Relaxed crystal structures

BaSrO2 (P63/mmc), relaxed in PBE:
{"group": "P6_3/mmc", "cell": {"a": 3.742, "c": 12.627}, "sites": [["Ba", "2c", "1/3", "2/3", 0.25], ["Sr", "2a", 0, 0, 0], ["O", "4f", "1/3", "2/3", 0.6169]]}

BaSrO2 (P63/mmc), relaxed in PBE:
{"group": "P6_3/mmc", "cell": {"a": 3.747, "c": 12.818}, "sites": [["Sr", "2c", "1/3", "2/3", 0.25], ["Ba", "2a", 0, 0, 0], ["O", "4f", "1/3", "2/3", 0.6297]]}

TlLuO2 (P63/mmc), relaxed in PBE:
{"group": "P6_3/mmc", "cell": {"a": 3.428, "c": 13.031}, "sites": [["Tl", "2c", "1/3", "2/3", 0.25], ["Lu", "2a", 0, 0, 0], ["O", "4f", "1/3", "2/3", 0.5848]]}

YCuO2 (P63/mmc), relaxed in PBE:
{"group": "P6_3/mmc", "cell": {"a": 3.556, "c": 11.413}, "sites": [["Cu", "2c", "1/3", "2/3", 0.25], ["Y", "2a", 0, 0, 0], ["O", "4f", "1/3", "2/3", 0.0899]]}
